Relaxed surfaces of Ti8AlC4 (P63/mmc)

Miller indices refer to the conventional cell with roughly a = 3.1 Å, c = 42.5 Å. A slab's termination, or an adsorbate's site, needn't be the most stable one. Unless it was free, the lattice is the bulk crystal's, which may come from another functional.

A (0001) slab (2 Al, 8 C and 16 Ti atoms), relaxed in r2SCAN:
26
Lattice="3.0714 0 0 -1.5357 2.66 0 0 0 54.788" pbc="T T F"
Ti 0 1.773 7.373
C 1.536 0.887 8.456
Ti 0 0 9.638
Ti 1.536 0.887 12.166
C 0 0 13.31
Ti 0 1.773 14.448
Al 1.536 0.887 16.73
Ti 0 1.773 19.012
C 0 0 20.15
Ti 1.536 0.887 21.292
Ti 0 0 23.844
C 1.536 0.887 24.98
Ti 0 1.773 26.119
Ti 1.536 0.887 28.669
C 0 1.773 29.808
Ti 0 0 30.944
Ti 0 1.773 33.496
C 0 0 34.638
Ti 1.536 0.887 35.776
Al 0 1.773 38.059
Ti 1.536 0.887 40.34
C 0 0 41.478
Ti 0 1.773 42.622
Ti 0 0 45.15
C 0 1.773 46.332
Ti 1.536 0.887 47.415
